Relaxed structures: Fm-3m LaMg3(100) on Pnma TiB(101)

4 cells of LaMg3(100) on 5 of TiB(101), with [001] along [10-1]; the film is strained by +2.0% and +1.9% in the plane and −1.7% along its normal. The learned potential PET-MAD placed the film on the substrate, for up to three pairs of terminations. DFT then relaxed up to 6 Å on each side of the interface, with the rest of the substrate held and the rest of the film rigid, and the same atoms of each slab alone.

The interface (80 B, 16 La, 48 Mg and 80 Ti atoms), relaxed in r2SCAN+rVV10:
224
Lattice="0 7.6127 0 -15.2361 0 0 0 0 40.96" pbc="T T F"
Ti -14.481 5.96 6.649
Ti -11.434 5.96 6.649
Ti -8.387 5.96 6.649
Ti -5.34 5.96 6.649
Ti -2.292 5.96 6.649
Ti -12.956 0.658 7.114
Ti -9.908 0.658 7.114
Ti -6.861 0.658 7.114
Ti -3.814 0.658 7.114
Ti -0.767 0.658 7.114
Ti -12.954 3.808 7.921
Ti -9.906 3.808 7.921
Ti -6.859 3.808 7.921
Ti -3.812 3.808 7.921
Ti -0.765 3.808 7.921
B -14.478 2.036 8.22
B -11.431 2.036 8.22
B -8.384 2.036 8.22
B -5.336 2.036 8.22
B -2.289 2.036 8.22
B -12.954 6.154 8.388
B -9.907 6.154 8.388
B -6.86 6.154 8.388
B -3.813 6.154 8.388
B -0.765 6.154 8.388
B -14.477 5.308 8.897
B -11.43 5.308 8.897
B -8.383 5.308 8.897
B -5.336 5.308 8.897
B -2.289 5.308 8.897
B -12.953 1.798 9.14
B -9.906 1.798 9.14
B -6.859 1.798 9.14
B -3.812 1.798 9.14
B -0.765 1.798 9.14
Ti -14.477 0.022 9.386
Ti -11.43 0.022 9.386
Ti -8.383 0.022 9.386
Ti -5.336 0.022 9.386
Ti -2.289 0.022 9.386
Ti -14.475 3.185 10.259
Ti -11.428 3.185 10.259
Ti -8.38 3.185 10.259
Ti -5.333 3.185 10.259
Ti -2.286 3.185 10.259
Ti -12.951 5.576 10.666
Ti -9.904 5.576 10.666
Ti -6.857 5.576 10.666
Ti -3.809 5.576 10.666
Ti -0.762 5.576 10.666
Ti -12.95 1.094 11.565
Ti -9.903 1.094 11.565
Ti -6.856 1.094 11.565
Ti -3.808 1.094 11.565
Ti -0.761 1.094 11.565
B -14.475 6.936 11.81
B -11.427 6.936 11.81
B -8.38 6.936 11.81
B -5.333 6.936 11.81
B -2.286 6.936 11.81
B -12.951 3.423 12.023
B -9.903 3.423 12.023
B -6.856 3.423 12.023
B -3.809 3.423 12.023
B -0.762 3.423 12.023
B -14.474 2.583 12.533
B -11.427 2.583 12.533
B -8.38 2.583 12.533
B -5.333 2.583 12.533
B -2.285 2.583 12.533
B -12.951 6.684 12.752
B -9.903 6.684 12.752
B -6.856 6.684 12.752
B -3.809 6.684 12.752
B -0.762 6.684 12.752
Ti -14.474 4.912 13.008
Ti -11.427 4.912 13.008
Ti -8.38 4.912 13.008
Ti -5.333 4.912 13.008
Ti -2.285 4.912 13.008
Ti -14.474 0.44 13.9
Ti -11.427 0.44 13.9
Ti -8.38 0.44 13.9
Ti -5.333 0.44 13.9
Ti -2.285 0.44 13.9
Ti -12.951 2.842 14.304
Ti -9.903 2.842 14.304
Ti -6.856 2.842 14.304
Ti -3.809 2.842 14.304
Ti -0.762 2.842 14.304
Ti -12.951 5.983 15.196
Ti -9.903 5.983 15.196
Ti -6.856 5.983 15.196
Ti -3.809 5.983 15.196
Ti -0.762 5.983 15.196
B -14.474 4.204 15.46
B -11.427 4.204 15.46
B -8.38 4.207 15.452
B -5.332 4.208 15.455
B -2.285 4.207 15.452
B -12.951 0.704 15.67
B -9.907 0.703 15.659
B -6.857 0.704 15.655
B -3.808 0.704 15.655
B -0.758 0.703 15.66
B -14.472 7.481 16.169
B -11.43 7.481 16.169
B -8.38 7.48 16.159
B -5.332 7.485 16.161
B -2.285 7.48 16.16
B -12.95 3.958 16.413
B -9.904 3.96 16.406
B -6.855 3.96 16.403
B -3.81 3.96 16.404
B -0.761 3.96 16.406
Ti -14.473 2.193 16.687
Ti -11.428 2.193 16.687
Ti -8.384 2.192 16.664
Ti -5.332 2.197 16.668
Ti -2.281 2.192 16.664
Ti -14.466 5.322 17.546
Ti -11.435 5.322 17.546
Ti -8.366 5.335 17.517
Ti -2.299 5.335 17.517
Ti -5.332 5.321 17.555
Ti -12.95 0.086 17.948
Ti -9.911 0.079 17.923
Ti -6.848 0.097 17.922
Ti -3.817 0.097 17.922
Ti -0.754 0.079 17.923
Ti -9.914 3.263 18.848
Ti -0.751 3.263 18.849
Ti -12.95 3.246 18.919
Ti -6.846 3.267 18.854
Ti -3.818 3.266 18.854
B -8.382 1.489 19.038
B -2.282 1.489 19.039
B -14.478 1.462 19.125
B -11.423 1.462 19.124
B -5.332 1.506 19.117
B -9.897 5.606 19.281
B -0.767 5.606 19.28
B -12.95 5.576 19.427
B -6.852 5.593 19.358
B -3.812 5.593 19.357
B -8.384 4.802 19.714
B -2.281 4.802 19.714
B -14.468 4.816 19.785
B -11.432 4.816 19.785
B -5.332 4.788 19.831
B -9.879 1.187 19.919
B -6.854 1.235 19.904
B -3.811 1.235 19.905
B -0.786 1.187 19.92
B -12.95 1.215 19.961
Ti -8.358 7.107 20.215
Ti -2.307 7.107 20.216
Ti -14.478 7.076 20.311
Ti -11.422 7.076 20.311
Ti -5.332 7.103 20.259
Mg -8.376 2.508 21.178
Mg -2.289 2.506 21.181
Mg -14.599 2.19 21.494
Mg -11.3 2.191 21.493
Mg -9.884 5.012 21.559
Mg -0.78 5.012 21.558
Mg -6.929 5.114 21.789
Mg -3.734 5.111 21.788
La -5.333 2.196 21.979
La -12.95 4.758 22.295
Mg -12.947 0.185 23.163
La -9.122 7.593 23.389
La -1.536 7.592 23.391
Mg -5.325 7.083 23.58
Mg -9.03 3.564 23.798
Mg -1.621 3.564 23.798
Mg -14.537 2.075 24.955
Mg -11.354 2.078 24.952
Mg -7.023 5.285 25.143
Mg -3.63 5.284 25.144
Mg -14.77 5.524 25.109
Mg -11.121 5.522 25.106
Mg -7.005 1.901 25.169
Mg -3.651 1.904 25.166
Mg -12.944 3.66 27.084
La -9.136 3.66 27.084
Mg -5.327 3.66 27.084
La -1.518 3.66 27.084
La -12.944 7.466 27.084
Mg -9.136 7.466 27.084
La -5.327 7.466 27.084
Mg -1.518 7.466 27.084
Mg -14.849 1.757 28.919
Mg -11.04 1.757 28.919
Mg -7.231 1.757 28.919
Mg -3.422 1.757 28.919
Mg -14.849 5.563 28.919
Mg -11.04 5.563 28.919
Mg -7.231 5.563 28.919
Mg -3.422 5.563 28.919
La -12.949 3.664 30.692
Mg -9.134 3.658 30.738
La -5.331 3.664 30.692
Mg -1.516 3.658 30.738
Mg -12.943 7.464 30.738
La -9.14 7.47 30.692
Mg -5.325 7.464 30.738
La -1.522 7.47 30.692
Mg -14.845 1.757 32.523
Mg -11.043 1.756 32.524
Mg -7.227 1.757 32.523
Mg -3.425 1.756 32.524
Mg -14.852 5.562 32.524
Mg -11.036 5.563 32.523
Mg -7.234 5.562 32.524
Mg -3.418 5.563 32.523
Mg -12.942 3.663 34.141
Mg -5.324 3.663 34.141
Mg -9.133 7.47 34.141
Mg -1.515 7.47 34.141
La -9.139 3.658 34.397
La -1.521 3.658 34.397
La -12.948 7.464 34.397
La -5.33 7.464 34.397

The strained slab of Fm-3m LaMg3(100) alone (16 La and 48 Mg atoms), relaxed in r2SCAN+rVV10:
64
Lattice="0 7.6127 0 -15.2361 0 0 0 0 25.92" pbc="T T F"
Mg -14.844 1.693 6.524
Mg -11.03 1.7 6.524
Mg -7.226 1.693 6.524
Mg -3.412 1.7 6.524
Mg -14.839 5.507 6.524
Mg -11.035 5.5 6.524
Mg -7.221 5.507 6.524
Mg -3.417 5.5 6.524
Mg -9.127 3.6 8.413
Mg -1.509 3.6 8.413
Mg -12.936 7.406 8.413
Mg -5.318 7.406 8.413
La -12.938 3.6 8.503
La -5.32 3.6 8.503
La -9.129 7.406 8.503
La -1.511 7.406 8.503
Mg -14.842 1.696 10.27
Mg -11.033 1.698 10.27
Mg -7.224 1.696 10.27
Mg -3.415 1.698 10.27
Mg -14.842 5.504 10.27
Mg -11.033 5.502 10.27
Mg -7.224 5.504 10.27
Mg -3.415 5.502 10.27
Mg -12.937 3.6 12.055
La -9.128 3.6 12.055
Mg -5.319 3.6 12.055
La -1.51 3.6 12.055
La -12.937 7.406 12.055
Mg -9.128 7.406 12.055
La -5.319 7.406 12.055
Mg -1.51 7.406 12.055
Mg -14.842 1.697 13.89
Mg -11.033 1.697 13.89
Mg -7.224 1.697 13.89
Mg -3.415 1.697 13.89
Mg -14.842 5.503 13.89
Mg -11.033 5.503 13.89
Mg -7.224 5.503 13.89
Mg -3.415 5.503 13.89
La -12.941 3.604 15.662
Mg -9.127 3.597 15.709
La -5.324 3.604 15.662
Mg -1.509 3.597 15.709
Mg -12.936 7.404 15.709
La -9.133 7.41 15.662
Mg -5.318 7.404 15.709
La -1.514 7.41 15.662
Mg -14.838 1.697 17.494
Mg -11.036 1.696 17.495
Mg -7.22 1.697 17.494
Mg -3.418 1.696 17.495
Mg -14.845 5.502 17.495
Mg -11.029 5.503 17.494
Mg -7.227 5.502 17.495
Mg -3.41 5.503 17.494
Mg -12.935 3.603 19.112
Mg -5.317 3.603 19.112
Mg -9.126 7.41 19.112
Mg -1.508 7.41 19.112
La -9.132 3.597 19.368
La -1.514 3.597 19.368
La -12.941 7.404 19.368
La -5.323 7.404 19.368

The interface (80 B, 16 La, 48 Mg and 80 Ti atoms), relaxed in r2SCAN+rVV10:
224
Lattice="0 7.6127 0 -15.2361 0 0 0 0 40.96" pbc="T T F"
Ti -12.958 0.707 6.523
Ti -9.911 0.707 6.523
Ti -6.864 0.707 6.523
Ti -3.817 0.707 6.523
Ti -0.769 0.707 6.523
Ti -12.954 3.841 7.345
Ti -9.907 3.841 7.345
Ti -6.859 3.841 7.345
Ti -3.812 3.841 7.345
Ti -0.765 3.841 7.345
B -14.478 2.072 7.551
B -11.431 2.072 7.551
B -8.384 2.072 7.551
B -5.336 2.072 7.551
B -2.289 2.072 7.551
B -12.952 6.204 7.784
B -9.904 6.204 7.784
B -6.857 6.204 7.784
B -3.81 6.204 7.784
B -0.763 6.204 7.784
B -14.477 5.421 8.076
B -11.43 5.421 8.076
B -8.382 5.421 8.076
B -5.335 5.421 8.076
B -2.288 5.421 8.076
B -12.953 1.827 8.492
B -9.906 1.827 8.492
B -6.859 1.827 8.492
B -3.812 1.827 8.492
B -0.764 1.827 8.492
Ti -14.476 0.051 8.748
Ti -11.429 0.051 8.748
Ti -8.382 0.051 8.748
Ti -5.335 0.051 8.748
Ti -2.287 0.051 8.748
Ti -14.475 3.2 9.624
Ti -11.428 3.2 9.624
Ti -8.381 3.2 9.624
Ti -5.334 3.2 9.624
Ti -2.287 3.2 9.624
Ti -12.951 5.578 10.012
Ti -9.904 5.578 10.012
Ti -6.857 5.578 10.012
Ti -3.81 5.578 10.012
Ti -0.762 5.578 10.012
Ti -12.951 1.101 10.923
Ti -9.903 1.101 10.923
Ti -6.856 1.101 10.923
Ti -3.809 1.101 10.923
Ti -0.762 1.101 10.923
B -14.474 6.934 11.153
B -11.427 6.934 11.153
B -8.38 6.934 11.153
B -5.333 6.934 11.153
B -2.285 6.934 11.153
B -12.951 3.422 11.389
B -9.904 3.422 11.389
B -6.857 3.422 11.389
B -3.809 3.422 11.389
B -0.762 3.422 11.389
B -14.474 2.583 11.881
B -11.427 2.583 11.881
B -8.38 2.583 11.881
B -5.333 2.583 11.881
B -2.285 2.583 11.881
B -12.951 6.684 12.101
B -9.903 6.684 12.101
B -6.856 6.684 12.101
B -3.809 6.684 12.101
B -0.762 6.684 12.101
Ti -14.474 4.912 12.357
Ti -11.427 4.912 12.357
Ti -8.38 4.912 12.357
Ti -5.333 4.912 12.357
Ti -2.285 4.912 12.357
Ti -14.474 0.44 13.249
Ti -11.427 0.44 13.249
Ti -8.38 0.44 13.249
Ti -5.333 0.44 13.249
Ti -2.285 0.44 13.249
Ti -12.951 2.842 13.653
Ti -9.903 2.842 13.653
Ti -6.856 2.842 13.653
Ti -3.809 2.842 13.653
Ti -0.762 2.842 13.653
Ti -12.951 5.983 14.545
Ti -9.903 5.983 14.545
Ti -6.856 5.983 14.545
Ti -3.809 5.983 14.545
Ti -0.762 5.983 14.545
B -14.474 4.211 14.801
B -11.427 4.211 14.801
B -8.38 4.211 14.801
B -5.333 4.211 14.801
B -2.285 4.211 14.801
B -12.951 0.699 15.021
B -9.903 0.699 15.021
B -6.856 0.699 15.021
B -3.809 0.699 15.021
B -0.762 0.699 15.021
B -14.472 7.473 15.526
B -11.427 7.473 15.532
B -8.382 7.473 15.526
B -5.335 7.472 15.517
B -2.283 7.472 15.517
B -6.859 3.961 15.749
B -0.759 3.961 15.749
B -12.949 3.96 15.752
B -9.905 3.96 15.752
B -3.809 3.962 15.75
Ti -14.472 2.188 16.007
Ti -11.427 2.186 16.016
Ti -8.382 2.188 16.007
Ti -5.336 2.19 15.994
Ti -2.282 2.19 15.994
Ti -14.467 5.324 16.901
Ti -11.427 5.318 16.914
Ti -8.387 5.324 16.901
Ti -5.328 5.314 16.912
Ti -2.29 5.314 16.912
Ti -12.951 0.102 17.313
Ti -9.903 0.102 17.313
Ti -6.861 0.099 17.287
Ti -3.809 0.097 17.272
Ti -0.757 0.099 17.287
Ti -12.944 3.258 18.23
Ti -9.91 3.258 18.23
Ti -6.848 3.269 18.19
Ti -3.809 3.273 18.204
Ti -0.771 3.269 18.19
B -14.481 1.481 18.426
B -8.373 1.481 18.426
B -5.325 1.508 18.383
B -2.293 1.508 18.383
B -11.427 1.468 18.462
B -12.952 5.598 18.701
B -9.902 5.598 18.701
B -6.854 5.588 18.663
B -3.809 5.565 18.742
B -0.764 5.588 18.663
B -14.482 4.776 19.148
B -8.373 4.776 19.148
B -11.427 4.762 19.168
B -5.325 4.77 19.2
B -2.292 4.77 19.2
B -6.82 1.247 19.315
B -0.798 1.247 19.315
B -3.809 1.256 19.278
B -12.963 1.234 19.376
B -9.891 1.234 19.376
Ti -5.302 7.099 19.516
Ti -2.316 7.099 19.516
Ti -14.501 7.091 19.597
Ti -8.353 7.091 19.597
Ti -11.427 7.074 19.66
Ti -14.549 2.545 20.449
Ti -8.306 2.545 20.449
Ti -11.427 2.531 20.514
Ti -5.299 2.54 20.484
Ti -2.319 2.54 20.484
Mg -6.892 4.985 21.041
Mg -0.726 4.985 21.041
Mg -12.994 4.947 21.119
Mg -9.86 4.947 21.119
La -3.809 5.287 21.721
Mg -6.54 0.379 21.924
Mg -1.078 0.378 21.924
Mg -13.091 0.56 21.963
Mg -9.764 0.56 21.963
Mg -3.809 2.301 23.347
Mg -11.428 2.609 23.626
La -15.119 2.772 23.632
La -7.737 2.772 23.631
Mg -14.918 6.238 23.772
La -11.428 6.152 23.803
Mg -7.937 6.239 23.772
Mg -5.563 0.406 25.105
Mg -2.056 0.406 25.105
Mg -5.454 4.654 25.183
Mg -2.164 4.654 25.184
Mg -13.306 0.676 25.424
Mg -9.549 0.676 25.423
Mg -13.292 4.379 25.636
Mg -9.563 4.38 25.636
La -11.427 2.511 27.242
Mg -7.618 2.511 27.242
La -3.809 2.511 27.242
Mg 0 2.511 27.242
Mg -11.427 6.317 27.242
La -7.618 6.317 27.242
Mg -3.809 6.317 27.242
La 0 6.317 27.242
Mg -13.332 0.608 29.077
Mg -9.523 0.608 29.077
Mg -5.714 0.608 29.077
Mg -1.905 0.608 29.077
Mg -13.332 4.414 29.077
Mg -9.523 4.414 29.077
Mg -5.714 4.414 29.077
Mg -1.905 4.414 29.077
La -7.622 2.515 30.849
La -0.004 2.515 30.849
La -11.431 6.321 30.849
La -3.813 6.321 30.849
Mg -11.426 2.509 30.896
Mg -3.808 2.509 30.896
Mg -7.617 6.315 30.896
Mg 0.001 6.315 30.896
Mg -13.335 0.607 32.682
Mg -9.518 0.608 32.681
Mg -5.717 0.607 32.682
Mg -1.901 0.608 32.681
Mg -13.328 4.415 32.681
Mg -9.526 4.413 32.682
Mg -5.71 4.415 32.681
Mg -1.908 4.413 32.682
Mg -15.234 2.514 34.299
Mg -7.616 2.514 34.299
Mg -11.425 6.321 34.299
Mg -3.807 6.321 34.299
La -11.431 2.509 34.555
La -3.813 2.509 34.555
La -7.622 6.315 34.555
La -0.004 6.315 34.555

The interface (80 B, 16 La, 48 Mg and 80 Ti atoms), relaxed in r2SCAN+rVV10:
224
Lattice="0 7.6127 0 -15.2361 0 0 0 0 43.2" pbc="T T F"
Ti -14.481 5.96 7.574
Ti -11.434 5.96 7.574
Ti -8.387 5.96 7.574
Ti -5.34 5.96 7.574
Ti -2.292 5.96 7.574
Ti -12.956 0.658 8.038
Ti -9.908 0.658 8.038
Ti -6.861 0.658 8.038
Ti -3.814 0.658 8.038
Ti -0.767 0.658 8.038
Ti -12.954 3.808 8.845
Ti -9.906 3.808 8.845
Ti -6.859 3.808 8.845
Ti -3.812 3.808 8.845
Ti -0.765 3.808 8.845
B -14.478 2.036 9.145
B -11.431 2.036 9.145
B -8.384 2.036 9.145
B -5.336 2.036 9.145
B -2.289 2.036 9.145
B -12.954 6.154 9.313
B -9.907 6.154 9.313
B -6.86 6.154 9.313
B -3.813 6.154 9.313
B -0.765 6.154 9.313
B -14.477 5.308 9.822
B -11.43 5.308 9.822
B -8.383 5.308 9.822
B -5.336 5.308 9.822
B -2.289 5.308 9.822
B -12.953 1.798 10.065
B -9.906 1.798 10.065
B -6.859 1.798 10.065
B -3.812 1.798 10.065
B -0.765 1.798 10.065
Ti -14.477 0.022 10.311
Ti -11.43 0.022 10.311
Ti -8.383 0.022 10.311
Ti -5.336 0.022 10.311
Ti -2.289 0.022 10.311
Ti -14.475 3.185 11.184
Ti -11.428 3.185 11.184
Ti -8.38 3.185 11.184
Ti -5.333 3.185 11.184
Ti -2.286 3.185 11.184
Ti -12.951 5.576 11.59
Ti -9.904 5.576 11.59
Ti -6.857 5.576 11.59
Ti -3.809 5.576 11.59
Ti -0.762 5.576 11.59
Ti -12.95 1.094 12.489
Ti -9.903 1.094 12.489
Ti -6.856 1.094 12.489
Ti -3.808 1.094 12.489
Ti -0.761 1.094 12.489
B -14.475 6.936 12.734
B -11.427 6.936 12.734
B -8.38 6.936 12.734
B -5.333 6.936 12.734
B -2.286 6.936 12.734
B -12.951 3.423 12.947
B -9.903 3.423 12.947
B -6.856 3.423 12.947
B -3.809 3.423 12.947
B -0.762 3.423 12.947
B -14.474 2.583 13.457
B -11.427 2.583 13.457
B -8.38 2.583 13.457
B -5.333 2.583 13.457
B -2.285 2.583 13.457
B -12.951 6.684 13.677
B -9.903 6.684 13.677
B -6.856 6.684 13.677
B -3.809 6.684 13.677
B -0.762 6.684 13.677
Ti -14.474 4.912 13.933
Ti -11.427 4.912 13.933
Ti -8.38 4.912 13.933
Ti -5.333 4.912 13.933
Ti -2.285 4.912 13.933
Ti -14.474 0.44 14.825
Ti -11.427 0.44 14.825
Ti -8.38 0.44 14.825
Ti -5.333 0.44 14.825
Ti -2.285 0.44 14.825
Ti -12.951 2.842 15.229
Ti -9.903 2.842 15.229
Ti -6.856 2.842 15.229
Ti -3.809 2.842 15.229
Ti -0.762 2.842 15.229
Ti -12.951 5.983 16.121
Ti -9.903 5.983 16.121
Ti -6.856 5.983 16.121
Ti -3.809 5.983 16.121
Ti -0.762 5.983 16.121
B -14.475 4.207 16.395
B -11.427 4.206 16.397
B -8.382 4.2 16.387
B -5.333 4.196 16.37
B -2.284 4.204 16.388
B -12.95 0.709 16.58
B -9.902 0.71 16.578
B -6.856 0.711 16.579
B -3.81 0.711 16.579
B -0.762 0.708 16.576
B -14.473 7.482 17.073
B -11.427 7.484 17.074
B -8.375 7.485 17.082
B -5.332 7.491 17.078
B -2.292 7.484 17.081
B -12.951 3.963 17.349
B -9.903 3.958 17.344
B -6.858 3.955 17.33
B -3.809 3.958 17.33
B -0.763 3.958 17.344
Ti -14.473 2.194 17.613
Ti -11.428 2.196 17.616
Ti -8.378 2.194 17.614
Ti -5.336 2.195 17.608
Ti -2.285 2.193 17.609
Ti -5.336 5.355 18.388
Ti -14.48 5.328 18.488
Ti -11.428 5.33 18.481
Ti -8.376 5.326 18.461
Ti -2.286 5.324 18.481
Ti -12.947 0.082 18.823
Ti -9.899 0.069 18.817
Ti -6.843 0.093 18.843
Ti -3.821 0.101 18.847
Ti -0.767 0.065 18.81
Ti -3.81 3.245 19.831
Ti -6.855 3.241 19.864
Ti -12.955 3.262 19.879
Ti -9.915 3.257 19.881
Ti -0.748 3.265 19.856
B -14.476 1.46 19.973
B -11.422 1.455 19.979
B -8.368 1.469 20.047
B -5.332 1.474 20.026
B -2.296 1.48 20.025
B -12.955 5.618 20.316
B -9.888 5.61 20.269
B -6.848 5.559 20.278
B -3.817 5.579 20.255
B -0.783 5.613 20.292
B -5.33 4.781 20.46
B -0.774 1.141 20.739
B -8.38 4.786 20.673
B -2.314 4.798 20.742
B -14.481 4.87 20.725
B -11.426 4.865 20.711
B -9.889 1.132 20.77
B -12.947 1.166 20.775
B -6.85 1.196 20.872
B -3.812 1.224 20.875
Ti -11.404 7.145 21.218
Ti -8.318 7.057 21.16
Ti -5.337 7.082 21.152
Ti -2.343 7.081 21.162
Ti -14.486 7.164 21.227
Mg -9.679 5.026 22.712
La -1.93 2.028 22.828
Mg -0.973 5.124 22.792
Mg -5.3 1.676 22.873
La -8.656 1.96 22.881
La -4.785 4.865 22.875
La -12.934 4.846 23.036
Mg -12.848 1.391 23.132
Mg -7.073 6.916 24.31
Mg -10.758 7.248 24.441
Mg -14.98 7.32 24.462
Mg -3.228 7.163 24.589
Mg -10.906 3.171 24.948
Mg -14.852 3.104 24.958
Mg -6.917 3.475 25.016
Mg -3.375 3.286 25.27
La -5.288 1.213 26.54
La -9.048 5.257 26.521
La -12.828 1.261 26.572
Mg -8.952 1.338 26.599
Mg -12.837 5.179 26.643
La -1.331 5.261 26.565
Mg -1.445 1.312 26.686
Mg -5.194 5.314 26.674
Mg -14.738 3.26 28.455
Mg -10.929 3.26 28.455
Mg -7.12 3.26 28.455
Mg -3.311 3.26 28.455
Mg -14.738 7.066 28.455
Mg -10.929 7.066 28.455
Mg -7.12 7.066 28.455
Mg -3.311 7.066 28.455
Mg -12.834 1.357 30.29
La -9.024 1.357 30.29
Mg -5.215 1.357 30.29
La -1.407 1.357 30.29
La -12.834 5.163 30.29
Mg -9.024 5.163 30.29
La -5.215 5.163 30.29
Mg -1.407 5.163 30.29
Mg -14.738 3.262 32.069
Mg -10.921 3.263 32.07
Mg -7.12 3.262 32.069
Mg -3.303 3.263 32.07
Mg -14.73 7.07 32.07
Mg -10.929 7.068 32.069
Mg -7.112 7.07 32.07
Mg -3.311 7.068 32.069
La -12.833 1.363 33.868
Mg -9.023 1.357 33.914
La -5.215 1.363 33.868
Mg -1.405 1.357 33.914
Mg -12.832 5.163 33.914
La -9.024 5.17 33.868
Mg -5.214 5.163 33.914
La -1.405 5.17 33.868
Mg -14.733 3.267 35.789
Mg -10.93 3.26 35.789
Mg -7.115 3.267 35.789
Mg -3.312 3.26 35.789
Mg -14.739 7.066 35.789
Mg -10.925 7.073 35.789
Mg -7.121 7.066 35.789
Mg -3.306 7.073 35.789

The strained slab of Fm-3m LaMg3(100) alone (16 La and 48 Mg atoms), relaxed in r2SCAN+rVV10:
64
Lattice="0 7.6127 0 -15.2361 0 0 0 0 25.92" pbc="T T F"
La -9.102 1.252 6.494
La -1.487 1.252 6.495
La -12.911 5.053 6.494
La -5.293 5.053 6.494
Mg -12.911 1.253 6.715
Mg -5.291 1.253 6.716
Mg -9.101 5.056 6.716
Mg -1.484 5.056 6.716
Mg -14.818 3.151 8.379
Mg -11.006 3.152 8.38
Mg -7.199 3.151 8.38
Mg -3.389 3.154 8.382
Mg -14.816 6.959 8.374
Mg -11.008 6.958 8.374
Mg -7.197 6.959 8.375
Mg -3.391 6.957 8.376
La -12.911 1.248 10.223
Mg -9.102 1.247 10.175
La -5.293 1.248 10.224
Mg -1.484 1.247 10.175
Mg -12.911 5.055 10.174
La -9.102 5.057 10.223
Mg -5.294 5.056 10.175
La -1.483 5.057 10.224
Mg -14.815 3.152 12.03
Mg -11.006 3.152 12.03
Mg -7.197 3.152 12.03
Mg -3.388 3.152 12.03
Mg -14.815 6.959 12.03
Mg -11.006 6.959 12.03
Mg -7.197 6.959 12.03
Mg -3.388 6.959 12.03
Mg -12.91 1.249 13.865
La -9.101 1.249 13.865
Mg -5.292 1.249 13.865
La -1.483 1.249 13.865
La -12.91 5.056 13.865
Mg -9.101 5.056 13.865
La -5.292 5.056 13.865
Mg -1.483 5.056 13.865
Mg -14.815 3.155 15.644
Mg -10.998 3.156 15.645
Mg -7.197 3.155 15.644
Mg -3.38 3.156 15.645
Mg -14.807 6.962 15.645
Mg -11.005 6.961 15.644
Mg -7.189 6.962 15.645
Mg -3.388 6.961 15.644
La -12.909 1.256 17.443
La -5.291 1.256 17.443
La -9.101 5.062 17.443
La -1.482 5.062 17.443
Mg -9.1 1.25 17.489
Mg -1.482 1.25 17.489
Mg -12.909 5.056 17.489
Mg -5.29 5.056 17.489
Mg -14.81 3.16 19.364
Mg -11.007 3.152 19.364
Mg -7.192 3.16 19.364
Mg -3.389 3.152 19.364
Mg -14.816 6.959 19.364
Mg -11.001 6.966 19.364
Mg -7.198 6.959 19.364
Mg -3.383 6.966 19.364
